Relaxed structures from a DFT study of Si on Al's site in YAl3N4 (Cm)

They can include metastable forms and reference structures, such as a clean host or a free molecule. Learned potentials proposed many of the starting structures, and made any amorphous part.

A periodic cell (Al26N36SiY9, charge +1), relaxed in r2SCAN:
72
Lattice="0 -9.8123 0 9.1326 0 5.0285 -8.6343 -4.9061 5.0669" pbc="T T T"
N 0.16 -8.157 1.296
N 0.148 -4.912 1.298
N 0.159 -1.665 1.297
Al 1.831 -8.211 2.067
Al 1.829 -4.908 2.093
Al 1.83 -1.61 2.067
Al -1.302 -8.14 2.411
Al -1.328 -4.91 2.414
Al -1.304 -1.68 2.41
N -1.182 -9.817 3.367
N -1.195 -6.535 3.421
N 4.693 -4.91 3.426
N -1.194 -3.285 3.42
N 4.663 -8.182 3.477
N 4.663 -1.64 3.477
N 1.166 -11.321 3.958
N -4.734 -9.816 3.955
N 1.167 -8.308 3.956
N -4.606 -6.514 3.973
N 1.286 -4.91 3.963
N -4.608 -3.307 3.975
Si 0.275 -9.816 4.41
Al 6.314 -8.167 4.431
Al 6.316 -4.91 4.413
Al 6.317 -1.649 4.429
Al 0.374 -6.548 4.479
Al -5.523 -4.911 4.476
Al 0.375 -3.272 4.477
Al -5.474 -11.559 4.623
Al -5.476 -8.074 4.619
Y -2.692 -9.819 5.045
Y -2.692 -6.508 5.044
Y -2.693 -3.306 5.045
Y 3.122 -11.418 5.054
Y 3.126 -8.21 5.055
Y 3.228 -4.921 5.056
N -0.26 -9.815 6.115
N -2.679 -11.479 6.361
N 3.536 -9.817 6.356
N -2.681 -8.153 6.356
N 3.366 -6.576 6.375
N -2.576 -4.91 6.437
N 3.367 -3.248 6.376
N 6.095 -8.155 6.493
N 0.096 -6.565 6.497
N -5.823 -4.911 6.524
N 6.025 -4.908 6.475
N 0.099 -3.258 6.495
N 6.093 -1.664 6.491
N -5.84 -11.472 6.584
N -5.838 -8.158 6.582
Al -0.93 -11.434 7.034
Al 5.234 -9.816 7.044
Al -0.935 -8.198 7.034
Al 5.074 -6.548 7.114
Al -0.864 -4.91 7.149
Al 5.074 -3.27 7.118
Al -4.085 -11.464 7.538
Al -4.085 -8.169 7.536
Al 1.894 -6.558 7.495
Al -4.059 -4.911 7.54
Al 1.895 -3.262 7.498
Al 2.674 -9.815 7.931
N 2.109 -11.479 8.537
N 2.104 -8.153 8.536
N 1.999 -4.911 8.46
N -1.436 -11.436 8.924
N -1.438 -8.192 8.926
N -1.436 -4.906 9.008
Y 0.495 -11.442 10.022
Y 0.492 -8.192 10.023
Y 0.494 -4.911 10.076

A periodic cell (Al26N36SiY9, charge -1), relaxed in r2SCAN:
72
Lattice="0 -9.8123 0 9.1326 0 5.0285 -8.6343 -4.9061 5.0669" pbc="T T T"
Y -0.037 -9.811 0.059
N 0.181 -8.121 1.32
N 0.125 -4.904 1.274
N 0.182 -1.688 1.318
N 2.753 -6.581 1.596
N 2.756 -3.23 1.595
Al 1.796 -4.904 2.108
Al 1.815 -8.203 2.163
Al 1.815 -1.606 2.161
Al -1.338 -1.732 2.35
Al -1.339 -8.079 2.351
Al -1.334 -4.905 2.416
N -1.796 -9.812 2.911
N -1.201 -6.527 3.428
N 4.694 -4.906 3.429
N -1.202 -3.284 3.428
N 4.646 -8.177 3.459
N 4.645 -1.632 3.458
N 1.19 -11.375 4.008
N 1.198 -8.244 4.011
N -4.62 -6.509 3.99
N 1.244 -4.903 3.969
N -4.62 -3.304 3.991
N -4.827 -9.813 4.326
Al 6.311 -8.112 4.376
Al 6.314 -4.905 4.409
Al 6.31 -1.697 4.374
Al 0.381 -6.563 4.487
Al -5.539 -4.907 4.506
Al 0.38 -3.246 4.486
Al -5.475 -11.542 4.721
Al -5.478 -8.085 4.719
Y -2.614 -9.814 4.983
Si 0.963 -9.812 4.989
Y -2.699 -6.495 5.035
Y 3.191 -4.91 5.026
Y -2.7 -3.318 5.036
Y 3.243 -11.327 5.207
Y 3.245 -8.301 5.21
N -0.375 -9.812 6.143
N -2.714 -11.488 6.34
N -2.715 -8.138 6.338
N 6.144 -7.958 6.306
N 6.148 -1.856 6.303
N 3.344 -6.528 6.394
N -2.582 -4.907 6.445
N 3.344 -3.289 6.394
N 0.079 -6.562 6.518
N 6.029 -4.905 6.479
N 0.08 -3.251 6.517
N 3.998 -9.818 6.56
N -5.845 -4.905 6.559
Al 5.747 -9.814 6.91
Al -0.97 -11.427 7.028
Al -0.972 -8.197 7.028
Al 5.072 -6.519 7.09
Al 5.072 -3.292 7.089
Al -0.867 -4.906 7.16
Al -4.114 -11.459 7.53
Al -4.113 -8.165 7.531
Al 1.892 -6.554 7.524
Al -4.081 -4.904 7.538
Al 1.892 -3.259 7.524
Al 2.907 -9.812 7.99
N 2.148 -11.468 8.534
N 2.144 -8.16 8.534
N 1.96 -4.907 8.516
N -1.421 -11.408 8.886
N -1.424 -8.213 8.885
N -1.444 -4.903 9.012
Y 0.508 -11.437 9.992
Y 0.504 -8.183 9.991

A periodic cell (Al26N36SiY9, atomic moments summing to 0.6 μB), relaxed in r2SCAN:
72
Lattice="0 -9.8123 0 9.1326 0 5.0285 -8.6343 -4.9061 5.0669" pbc="T T T"
Y -0.031 -9.812 0.057
N 0.175 -8.131 1.34
N 0.135 -4.906 1.283
N 0.174 -1.679 1.339
N 2.766 -6.584 1.593
N 2.767 -3.227 1.593
Al 1.828 -8.208 2.136
Al 1.807 -4.905 2.107
Al 1.828 -1.601 2.135
Al -1.365 -8.088 2.345
Al -1.365 -1.723 2.345
Al -1.329 -4.906 2.418
N -1.815 -9.811 2.935
N -1.195 -6.535 3.427
N 4.703 -4.906 3.43
N -1.196 -3.277 3.425
N 4.655 -8.175 3.46
N 4.654 -1.635 3.458
N 1.197 -11.345 4.018
N 1.202 -8.277 4.02
N -4.617 -6.509 3.989
N 1.251 -4.905 3.97
N -4.617 -3.303 3.989
N -4.814 -9.811 4.292
Al 6.318 -8.12 4.382
Al 6.324 -4.905 4.411
Al 6.318 -1.69 4.38
Al 0.374 -6.551 4.497
Al -5.534 -4.906 4.499
Al 0.372 -3.26 4.496
Al -5.473 -11.55 4.716
Al -5.475 -8.075 4.714
Si 0.824 -9.812 4.841
Y -2.64 -9.813 4.996
Y -2.695 -6.497 5.038
Y 3.202 -4.908 5.025
Y -2.695 -3.315 5.038
Y 3.256 -11.357 5.181
Y 3.257 -8.27 5.184
N -0.3 -9.812 6.155
N -2.688 -11.483 6.347
N -2.688 -8.143 6.345
N 6.105 -7.98 6.317
N 6.107 -1.832 6.314
N 3.345 -6.53 6.389
N -2.574 -4.906 6.443
N 3.344 -3.284 6.389
N 3.89 -9.816 6.533
N 0.09 -6.561 6.511
N 6.032 -4.904 6.481
N 0.091 -3.252 6.511
N -5.838 -4.905 6.556
Al 5.671 -9.813 6.948
Al -0.952 -11.444 7.04
Al -0.953 -8.181 7.039
Al 5.069 -6.514 7.095
Al 5.069 -3.296 7.095
Al -0.862 -4.906 7.161
Al -4.095 -11.455 7.532
Al -4.094 -8.169 7.532
Al 1.896 -6.551 7.526
Al -4.068 -4.904 7.537
Al 1.896 -3.262 7.526
Al 2.887 -9.813 8.027
N 2.144 -11.472 8.542
N 2.141 -8.156 8.54
N 1.967 -4.907 8.513
N -1.411 -11.413 8.896
N -1.412 -8.209 8.895
N -1.437 -4.904 9.011
Y 0.512 -11.443 10.01
Y 0.51 -8.179 10.011

A periodic cell (Al53N72SiY18, charge +1), relaxed in r2SCAN:
144
Lattice="-6.4205 -3.2708 -10.0826 -5.9223 -11.4476 0.0128 -11.8446 6.5415 0.0256" pbc="T T T"
Y -24.124 -8.164 -10.04
Y -18.249 -6.55 -10.048
Y -18.187 -3.289 -10.02
N -12.194 -6.547 -8.768
N -12.201 -3.295 -8.751
N -12.197 -13.056 -8.728
N -12.199 -9.787 -8.735
N -18.147 -8.18 -8.687
N -18.122 -4.93 -8.675
N -18.124 -1.612 -8.711
N -12.218 0.005 -8.726
N -18.131 1.604 -8.744
N -15.459 -9.804 -8.621
N -21.394 -8.178 -8.593
N -9.506 -8.198 -8.567
N -15.452 -6.549 -8.626
N -21.379 -4.92 -8.558
N -9.509 -4.895 -8.581
N -15.464 -3.276 -8.624
N -9.539 -1.63 -8.62
N -15.455 0.013 -8.581
Al -10.508 -9.831 -7.966
Al -16.426 -8.176 -7.976
Al -22.346 -6.558 -7.969
Al -10.508 -6.551 -7.993
Al -16.404 -4.919 -7.963
Al -10.513 -3.265 -7.976
Al -16.41 -1.617 -7.973
Al -10.51 0.012 -8
Al -16.428 1.644 -8.002
Al -7.777 -1.61 -7.665
Al -13.692 -9.805 -7.635
Al -19.623 -8.176 -7.575
Al -13.672 -6.548 -7.637
Al -19.605 -4.91 -7.575
Al -7.749 -4.922 -7.637
Al -13.686 -3.283 -7.637
Al -19.582 -1.638 -7.572
Al -13.687 -0.002 -7.602
N -13.556 -4.913 -6.651
N -7.576 -3.262 -6.704
N -13.575 -11.45 -6.639
N -13.565 -8.184 -6.64
N -19.525 -6.538 -6.567
N -7.639 -6.53 -6.627
N -19.459 -3.265 -6.597
N -13.558 -1.655 -6.644
N -13.615 1.63 -6.591
N -11.058 -9.861 -6.104
N -17.007 -8.175 -6.106
N -11.089 -6.563 -6.145
N -16.967 -4.899 -6.094
N -11.036 -3.276 -6.119
N -5.235 -1.759 -6.116
N -16.968 -1.589 -6.097
N -11.098 0.007 -6.143
N -17.087 1.761 -6.106
Si -6.124 -3.267 -5.673
Al -11.988 -11.469 -5.587
Al -11.959 -8.201 -5.606
Al -17.873 -6.527 -5.585
Al -6.052 -6.522 -5.591
Al -11.942 -4.907 -5.614
Al -17.846 -3.256 -5.577
Al -11.942 -1.65 -5.612
Al -11.972 1.633 -5.607
Y -9.179 -6.573 -5.053
Y -9.183 0.03 -5.06
Y -9.117 -9.831 -5.016
Y -15.067 -8.177 -5.028
Y -15.029 -4.908 -5.013
Y -9.065 -3.274 -5.027
Y -3.283 -1.655 -5.016
Y -15.025 -1.616 -5.008
Y -15.138 1.66 -5
N -6.631 -3.274 -3.958
N -8.953 -11.474 -3.67
N -8.974 -8.188 -3.684
N -14.886 -6.553 -3.676
N -9.057 -4.948 -3.72
N -14.905 -3.258 -3.677
N -9.052 -1.6 -3.726
N -14.884 0.037 -3.66
N -8.957 1.642 -3.69
N -14.727 3.268 -3.697
N -12.218 -8.19 -3.567
N -6.295 -6.517 -3.573
N -12.26 -4.911 -3.573
N -12.259 -1.633 -3.57
N -6.295 -0.027 -3.577
N -12.163 1.619 -3.551
N -18.086 -6.522 -3.532
N -18.145 -3.258 -3.541
Al -7.327 -4.896 -3.041
Al -7.323 -1.649 -3.044
Al -7.263 1.632 -2.951
Al -13.024 3.27 -3.01
Al -7.272 -8.166 -2.948
Al -13.19 -6.556 -2.939
Al -19.088 -4.903 -2.912
Al -13.203 -3.272 -2.934
Al -13.175 0.005 -2.92
Al -10.462 -8.18 -2.577
Al -16.343 -6.531 -2.552
Al -10.508 -4.913 -2.598
Al -16.377 -3.26 -2.566
Al -10.5 -1.635 -2.6
Al -4.518 -0.006 -2.578
Al -10.42 1.619 -2.566
Al -16.361 0.008 -2.549
Al -3.76 -3.275 -2.152
N -10.332 -9.819 -1.592
N -10.363 -6.543 -1.595
N -16.241 -4.894 -1.584
N -10.366 -3.272 -1.614
N -16.241 -1.626 -1.571
N -10.334 -0.013 -1.596
N -10.363 3.267 -1.576
N -4.319 -4.94 -1.532
N -4.317 -1.604 -1.544
N -7.838 -8.153 -1.082
N -13.773 -6.556 -1.066
N -7.845 -4.889 -1.149
N -13.752 -3.282 -1.059
N -7.835 -1.658 -1.149
N -1.866 0.044 -1.063
N -7.843 1.633 -1.08
N -13.894 3.27 -1.089
N -13.701 -0.038 -1.023
Al -8.72 -9.783 -0.562
Al -8.741 -6.524 -0.594
Al -14.636 -4.91 -0.56
Al -8.741 -3.272 -0.61
Al -8.717 -0.016 -0.594
Al -14.632 -1.659 -0.534
Al -8.74 3.266 -0.549
Al -2.768 -1.512 -0.448
Al -14.614 1.51 -0.408
Y -5.91 -8.155 0.001
Y -11.848 -6.536 0.026
Y -5.933 -4.9 -0.039
Y -5.922 -1.649 -0.042
Y -5.915 1.64 0.009
Y -11.909 3.252 -0.012

A periodic cell (Al53N72SiY18, charge -1), relaxed in r2SCAN:
144
Lattice="-6.4205 -3.2708 -10.0826 -5.9223 -11.4476 0.0128 -11.8446 6.5415 0.0256" pbc="T T T"
Y -24.152 -8.152 -10.019
Y -18.158 -3.288 -10.048
Y -12.226 -1.643 -10.025
N -12.242 -9.775 -8.792
N -12.262 -6.59 -8.809
N -9.617 -5.051 -8.758
N -9.639 -1.474 -8.811
N -12.239 -13.03 -8.738
N -15.496 -9.76 -8.662
N -18.174 -8.158 -8.709
N -18.135 -4.913 -8.687
N -12.099 -3.306 -8.7
N -18.137 -1.637 -8.712
N -12.276 0.053 -8.748
N -18.166 1.61 -8.74
N -21.431 -8.171 -8.576
N -9.539 -8.236 -8.603
N -15.481 -6.531 -8.638
N -21.405 -4.921 -8.574
N -15.446 -3.269 -8.62
N -15.495 0.016 -8.59
Al -10.558 -6.598 -8.051
Al -10.549 0.062 -8.05
Al -10.562 -13.09 -7.96
Al -10.55 -9.839 -8.005
Al -16.448 -8.155 -7.991
Al -16.409 -4.9 -7.975
Al -16.419 -1.627 -7.973
Al -16.485 1.654 -7.956
Al -10.264 -3.273 -7.905
Al -7.905 -1.571 -7.783
Al -13.729 -9.787 -7.674
Al -13.704 -6.545 -7.655
Al -7.875 -4.943 -7.748
Al -19.644 -8.165 -7.582
Al -19.628 -4.914 -7.588
Al -13.622 -3.282 -7.64
Al -19.617 -1.654 -7.598
Al -13.72 0.016 -7.611
N -8.335 -3.254 -7.199
N -13.64 -11.434 -6.686
N -7.688 -6.536 -6.68
N -13.563 -4.916 -6.657
N -13.56 -1.644 -6.653
N -13.613 -8.179 -6.65
N -19.52 -6.531 -6.581
N -19.484 -3.27 -6.604
N -13.622 1.643 -6.605
N -11.116 -9.848 -6.152
N -11.129 -6.567 -6.193
N -11.107 0.008 -6.187
N -17.008 -8.172 -6.125
N -16.969 -4.886 -6.116
N -11.039 -3.274 -6.056
N -5.283 -1.696 -6.132
N -16.993 -1.596 -6.11
N -17.138 1.704 -6.119
Al -12.026 -11.483 -5.641
Al -11.993 -8.197 -5.639
Al -17.868 -6.516 -5.597
Al -6.084 -6.507 -5.641
Al -11.935 -4.883 -5.626
Al -17.865 -3.252 -5.59
Al -11.928 -1.663 -5.625
Al -11.973 1.629 -5.628
Y -9.172 -9.864 -5.058
Y -9.22 -6.583 -5.107
Y -8.921 -3.261 -5.091
Si -5.503 -3.269 -5.145
Y -9.205 0.047 -5.074
Y -15.083 -8.17 -5.009
Y -15.038 -4.892 -5.027
Y -3.257 -1.734 -4.984
Y -15.042 -1.598 -5.03
Y -15.121 1.712 -4.972
N -6.764 -3.275 -3.902
N -9.077 -4.965 -3.775
N -8.91 -11.478 -3.703
N -8.97 -8.203 -3.745
N -14.844 -6.53 -3.688
N -14.894 -3.243 -3.687
N -9.046 -1.574 -3.746
N -14.848 0.03 -3.67
N -8.881 1.644 -3.69
N -14.375 3.246 -3.707
N -12.2 -8.175 -3.592
N -6.296 -6.512 -3.589
N -12.256 -4.907 -3.564
N -18.12 -3.248 -3.554
N -12.24 -1.633 -3.556
N -6.279 -0.032 -3.597
N -12.019 1.558 -3.567
N -17.959 -6.476 -3.544
Al -7.271 -8.158 -3.001
Al -7.374 -4.917 -3.05
Al -7.335 -1.623 -3.017
Al -12.768 3.257 -2.992
Al -13.163 -6.545 -2.947
Al -19.056 -4.902 -2.935
Al -13.194 -3.264 -2.939
Al -13.142 0.002 -2.935
Al -7.198 1.627 -2.942
Al -10.45 -8.179 -2.621
Al -10.496 -4.897 -2.63
Al -16.364 -3.249 -2.569
Al -10.477 -1.639 -2.616
Al -16.334 0.014 -2.579
Al -4.494 -0.028 -2.632
Al -10.33 1.584 -2.56
Al -16.273 -6.491 -2.537
Al -3.617 -3.296 -2.293
N -10.339 -9.829 -1.666
N -4.266 -1.656 -1.664
N -10.36 -6.545 -1.631
N -16.233 -4.866 -1.556
N -4.256 -4.917 -1.602
N -10.327 -3.267 -1.622
N -16.224 -1.611 -1.581
N -10.258 -0.029 -1.577
N -10.327 3.263 -1.607
N -7.854 -4.893 -1.161
N -7.839 -8.133 -1.149
N -13.783 -6.54 -1.065
N -13.74 -3.277 -1.053
N -7.76 -1.649 -1.11
N -1.862 0.042 -1.092
N -7.772 1.638 -1.051
N -13.796 3.242 -1.089
N -13.675 -0.043 -1.034
Al -8.729 -9.762 -0.635
Al -8.747 -6.518 -0.619
Al -8.704 -3.254 -0.606
Al -8.651 -0.017 -0.559
Al -14.641 -4.891 -0.526
Al -14.622 -1.65 -0.535
Al -2.74 -1.566 -0.53
Al -8.699 3.258 -0.538
Al -14.576 1.522 -0.44
Y -5.903 -4.898 -0.129
Y -5.926 -8.163 -0.04
Y -11.849 -6.511 -0.007
Y -11.801 -3.256 0.014
Y -5.781 -1.637 -0.031
Y -11.843 3.252 0.006

A periodic cell (Al53N72SiY18, atomic moments summing to 0.6 μB), relaxed in r2SCAN:
144
Lattice="-6.4205 -3.2708 -10.0826 -5.9223 -11.4476 0.0128 -11.8446 6.5415 0.0256" pbc="T T T"
Y -18.273 -6.551 -10.055
Y -18.233 -3.291 -10.048
N -12.178 -13.029 -8.821
N -12.2 -9.785 -8.755
N -18.097 1.596 -8.803
N -21.366 -8.176 -8.651
N -18.132 -8.185 -8.703
N -12.193 -6.547 -8.748
N -18.119 -4.926 -8.695
N -12.183 -3.3 -8.743
N -18.116 -1.638 -8.711
N -9.548 -1.626 -8.669
N -12.206 -0.003 -8.734
N -15.471 -9.827 -8.593
N -9.502 -8.188 -8.601
N -15.46 -6.545 -8.571
N -21.352 -4.902 -8.617
N -9.516 -4.927 -8.64
N -15.463 -3.257 -8.582
N -15.432 -0.004 -8.625
Al -22.311 -6.529 -8.073
Al -16.386 1.628 -8.081
Al -10.497 -9.814 -8.013
Al -16.426 -8.181 -7.966
Al -10.492 -6.56 -8.008
Al -16.415 -4.91 -7.96
Al -10.479 -3.288 -8.009
Al -16.413 -1.624 -7.973
Al -10.506 0.005 -7.99
Al -7.767 -4.964 -7.758
Al -7.783 -1.576 -7.777
Al -13.684 -9.807 -7.647
Al -19.61 -8.181 -7.598
Al -13.666 -6.546 -7.626
Al -19.6 -4.906 -7.592
Al -13.669 -3.284 -7.637
Al -19.596 -1.636 -7.606
Al -13.672 -0.012 -7.614
N -7.582 -3.264 -6.916
N -13.573 -11.469 -6.671
N -7.634 -6.516 -6.661
N -13.552 -8.188 -6.641
N -19.519 -6.547 -6.594
N -13.52 -4.907 -6.642
N -19.465 -3.263 -6.615
N -13.522 -1.657 -6.644
N -13.593 1.628 -6.614
N -5.191 -1.737 -6.251
N -17.032 1.744 -6.218
N -11.062 -9.866 -6.14
N -17 -8.179 -6.102
N -11.046 -6.564 -6.138
N -16.984 -4.901 -6.095
N -10.955 -3.279 -6.117
N -16.97 -1.584 -6.1
N -11.059 0.002 -6.122
Si -6.081 -3.266 -5.995
Al -11.981 -11.48 -5.626
Al -11.94 -8.199 -5.621
Al -17.884 -6.541 -5.581
Al -6.047 -6.509 -5.618
Al -11.903 -4.903 -5.615
Al -17.855 -3.252 -5.588
Al -11.906 -1.658 -5.61
Al -11.962 1.631 -5.597
Y -8.949 -3.274 -5.084
Y -9.131 -9.808 -5.046
Y -15.055 -8.195 -5.037
Y -9.13 -6.519 -5.036
Y -15.031 -4.914 -5.045
Y -3.288 -1.662 -5.044
Y -15.019 -1.629 -5.033
Y -9.13 -0.029 -5.036
Y -15.123 1.663 -5.021
N -8.972 -11.461 -3.721
N -8.977 -8.165 -3.708
N -14.885 -6.553 -3.704
N -8.974 -4.876 -3.69
N -14.885 -3.273 -3.703
N -8.97 -1.673 -3.69
N -14.881 0.023 -3.701
N -8.963 1.611 -3.705
N -14.921 3.27 -3.653
N -12.226 -8.196 -3.591
N -18.152 -6.546 -3.553
N -6.302 -6.508 -3.577
N -12.22 -4.912 -3.585
N -18.153 -3.259 -3.565
N -12.222 -1.639 -3.581
N -6.301 -0.041 -3.591
N -12.224 1.64 -3.57
Al -7.274 -8.16 -2.969
Al -13.178 -6.551 -2.965
Al -13.178 -3.275 -2.96
Al -7.257 1.611 -2.963
Al -19.111 -4.908 -2.947
Al -7.305 -4.876 -2.85
N -6.325 -3.278 -2.938
Al -7.298 -1.674 -2.851
Al -13.174 0.004 -2.948
Al -13.202 3.268 -2.942
Al -10.468 -8.177 -2.6
Al -16.371 -6.549 -2.599
Al -10.459 -4.895 -2.582
Al -16.372 -3.271 -2.601
Al -10.454 -1.65 -2.581
Al -16.349 0.009 -2.57
Al -4.518 -0.009 -2.595
Al -10.453 1.626 -2.602
Al -4.515 -3.276 -2.464
N -10.336 -9.811 -1.626
N -10.367 -6.553 -1.608
N -16.248 -4.91 -1.627
N -10.357 -3.271 -1.577
N -16.229 -1.643 -1.621
N -4.342 -1.586 -1.565
N -10.346 0.009 -1.603
N -10.305 3.265 -1.635
N -4.337 -4.965 -1.55
N -7.851 -8.17 -1.101
N -13.755 -6.545 -1.099
N -13.755 -3.278 -1.097
N -13.716 -0.02 -1.075
N -1.889 0.018 -1.115
N -7.818 1.629 -1.087
N -13.748 3.264 -1.065
N -7.927 -4.948 -1.008
N -7.913 -1.599 -1.004
Al -8.722 -9.809 -0.607
Al -14.638 -4.911 -0.607
Al -14.627 -1.638 -0.586
Al -2.769 -1.621 -0.572
Al -8.702 3.264 -0.602
Al -8.768 -6.561 -0.546
Al -8.755 -3.271 -0.526
Al -8.743 0.021 -0.543
Al -14.611 1.606 -0.521
Y -5.902 -8.121 -0.067
Y -11.849 -6.544 0.015
Y -17.735 -4.899 -0.014
Y -5.937 -4.878 -0.048
Y -5.92 -1.659 -0.04
Y -5.886 1.625 0.003
Y -11.803 3.223 -0.04

A periodic cell (Al53N72SiY18, charge -1), relaxed in r2SCAN:
144
Lattice="-6.4205 -3.2708 -10.0826 -5.9223 -11.4476 0.0128 -11.8446 6.5415 0.0256" pbc="T T T"
Y -18.286 -6.553 -10.05
Y -18.219 -3.303 -10.041
N -12.178 -12.991 -8.853
N -12.211 -9.752 -8.785
N -12.2 -6.547 -8.777
N -12.189 -3.325 -8.773
N -18.093 1.575 -8.83
N -21.377 -8.175 -8.662
N -18.143 -8.19 -8.701
N -18.126 -4.935 -8.685
N -9.519 -4.943 -8.659
N -18.12 -1.643 -8.713
N -9.572 -1.619 -8.7
N -12.214 -0.008 -8.737
N -15.49 -9.83 -8.591
N -9.492 -8.192 -8.6
N -15.472 -6.546 -8.562
N -21.353 -4.895 -8.627
N -15.477 -3.252 -8.576
N -15.434 -0.008 -8.633
Al -22.33 -6.52 -8.069
Al -16.402 1.627 -8.072
Al -10.514 -9.805 -8.032
Al -16.436 -8.182 -7.965
Al -10.499 -6.564 -8.031
Al -16.422 -4.913 -7.956
Al -10.48 -3.303 -8.028
Al -16.42 -1.62 -7.97
Al -10.513 0.002 -7.993
Al -7.765 -4.959 -7.784
Al -7.79 -1.58 -7.814
Al -13.685 -9.804 -7.666
Al -13.664 -3.291 -7.656
Al -19.624 -8.183 -7.599
Al -13.664 -6.548 -7.644
Al -19.612 -4.904 -7.59
Al -19.597 -1.629 -7.605
Al -13.68 -0.016 -7.621
N -7.608 -3.26 -7.016
N -13.586 -11.467 -6.693
N -13.559 -8.185 -6.652
N -7.639 -6.511 -6.667
N -13.521 -4.911 -6.653
N -13.521 -1.665 -6.654
N -19.531 -6.549 -6.59
N -19.466 -3.261 -6.614
N -13.601 1.624 -6.614
N -5.199 -1.722 -6.276
N -11.075 -9.868 -6.157
N -11.047 -6.568 -6.154
N -17.041 1.735 -6.236
N -17.007 -8.18 -6.101
N -16.989 -4.9 -6.089
N -10.955 -3.285 -6.139
N -16.976 -1.578 -6.098
N -11.056 -0.003 -6.122
Si -6.179 -3.26 -5.897
Al -11.984 -11.503 -5.654
Al -11.945 -8.201 -5.636
Al -17.894 -6.542 -5.577
Al -6.047 -6.481 -5.629
Al -11.9 -4.902 -5.632
Al -17.859 -3.248 -5.584
Al -11.899 -1.67 -5.622
Al -11.967 1.626 -5.599
Y -9.147 -9.803 -5.061
Y -15.027 -4.917 -5.055
Y -8.907 -3.275 -5.11
Y -3.323 -1.665 -5.052
Y -15.056 -8.206 -5.044
Y -9.132 -6.497 -5.042
Y -15.019 -1.629 -5.045
Y -9.118 -0.053 -5.039
Y -15.151 1.664 -5.032
N -8.961 -11.455 -3.738
N -8.978 -8.153 -3.726
N -14.882 -6.558 -3.716
N -8.969 -4.859 -3.684
N -14.881 -3.278 -3.714
N -8.963 -1.694 -3.682
N -14.87 0.02 -3.714
N -8.958 1.596 -3.716
N -14.932 3.267 -3.652
N -12.228 -8.203 -3.605
N -18.149 -6.548 -3.555
N -6.294 -6.491 -3.562
N -12.217 -4.916 -3.596
N -18.149 -3.251 -3.568
N -12.216 -1.644 -3.59
N -6.295 -0.059 -3.585
N -12.221 1.64 -3.577
Al -7.276 -8.145 -2.978
Al -13.174 -6.555 -2.973
Al -19.106 -4.904 -2.951
Al -13.174 -3.279 -2.967
Al -13.166 0 -2.953
Al -7.253 1.595 -2.968
Al -13.209 3.266 -2.951
Al -7.31 -4.846 -2.824
Al -7.298 -1.711 -2.827
Al -10.47 -8.178 -2.615
Al -16.368 -6.549 -2.605
Al -10.454 -4.892 -2.58
Al -16.367 -3.273 -2.606
Al -10.448 -1.653 -2.578
Al -16.332 0.007 -2.573
Al -4.505 -0.009 -2.605
Al -10.452 1.626 -2.614
N -6.307 -3.284 -2.541
Al -4.466 -3.28 -2.393
N -10.291 3.263 -1.65
N -10.329 -9.808 -1.646
N -10.389 -6.562 -1.617
N -16.249 -4.913 -1.635
N -10.377 -3.27 -1.571
N -16.212 -1.648 -1.633
N -4.286 -1.555 -1.561
N -10.353 0.02 -1.61
N -4.282 -5 -1.534
N -7.86 -8.165 -1.112
N -13.755 -6.546 -1.108
N -13.754 -3.287 -1.106
N -13.69 -0.039 -1.078
N -1.865 0.032 -1.118
N -7.809 1.632 -1.089
N -13.743 3.259 -1.07
N -7.991 -4.966 -0.987
N -7.966 -1.58 -0.98
Al -8.717 -9.805 -0.619
Al -14.642 -4.914 -0.611
Al -14.621 -1.645 -0.588
Al -2.743 -1.61 -0.56
Al -8.697 3.262 -0.607
Al -8.793 -6.574 -0.54
Al -8.772 -3.269 -0.52
Al -8.754 0.036 -0.536
Al -14.585 1.587 -0.504
Y -5.901 -8.093 -0.093
Y -5.96 -4.85 -0.124
Y -5.933 -1.679 -0.113
Y -11.793 3.21 -0.058
Y -11.857 -6.547 0.015
Y -17.721 -4.892 0.001
Y -5.866 1.613 -0.003

A periodic cell (Al26N36SiY9, charge -1), relaxed in r2SCAN:
72
Lattice="0 -9.8123 0 9.1326 0 5.0285 -8.6343 -4.9061 5.0669" pbc="T T T"
Y -0.057 -9.812 0.101
N 0.128 -4.906 1.324
N 0.15 -8.146 1.411
N 0.145 -1.669 1.406
Al 1.857 -8.196 2.146
Al 1.828 -4.905 2.081
Al 1.849 -1.612 2.142
Al -1.492 -8.117 2.292
Al -1.497 -1.698 2.288
Al -1.341 -4.905 2.457
N -2.017 -9.813 2.724
N 4.701 -8.164 3.348
N -1.227 -6.569 3.422
N 4.732 -4.907 3.428
N -1.23 -3.241 3.423
N 4.696 -1.649 3.351
N 1.223 -4.902 3.943
N -4.635 -6.52 3.964
N -4.636 -3.292 3.962
N 1.328 -11.349 4.065
N -4.615 -9.811 4.062
N 1.347 -8.258 4.066
Al 6.305 -8.134 4.38
Al 6.303 -1.68 4.379
Al -5.473 -11.44 4.522
Al -5.475 -8.185 4.521
Al 0.383 -6.587 4.481
Al -5.548 -4.907 4.499
Al 6.339 -4.906 4.451
Al 0.379 -3.221 4.482
Si 0.439 -9.797 4.71
Y -2.468 -9.817 4.904
Y -2.714 -13.068 5.049
Y 3.167 -4.912 4.976
Y -8.603 -11.462 5.057
Y 3.345 -11.432 5.118
Y -8.604 -8.164 5.053
Y 3.361 -8.198 5.122
Y -2.711 -6.56 5.051
N 5.903 -7.976 6.284
N 5.904 -1.839 6.281
N -2.524 -11.405 6.362
N -2.529 -8.224 6.363
N 3.293 -6.483 6.389
N -2.559 -4.909 6.378
N 3.291 -3.333 6.383
N 3.506 -9.82 6.477
N 0.098 -6.546 6.517
N -5.839 -4.906 6.53
N 6.027 -4.905 6.498
N 0.097 -3.269 6.517
N -5.832 -11.453 6.567
N -5.835 -8.17 6.567
N 0.303 -9.816 6.664
Al -0.822 -11.43 7.134
Al -0.825 -8.197 7.131
Al 5.015 -6.478 7.093
Al -0.864 -4.908 7.144
Al 5.012 -3.331 7.09
Al 5.294 -9.816 7.169
Al -4.028 -11.416 7.462
Al -4.031 -8.21 7.463
Al 1.857 -6.527 7.524
Al -4.057 -4.907 7.475
Al 1.857 -3.288 7.524
Al 2.039 -9.816 7.598
N 2.06 -11.481 8.525
N 2.06 -8.15 8.521
N 1.938 -4.907 8.547
N -1.389 -11.431 8.973
N -1.391 -8.193 8.97
N -1.44 -4.906 8.999
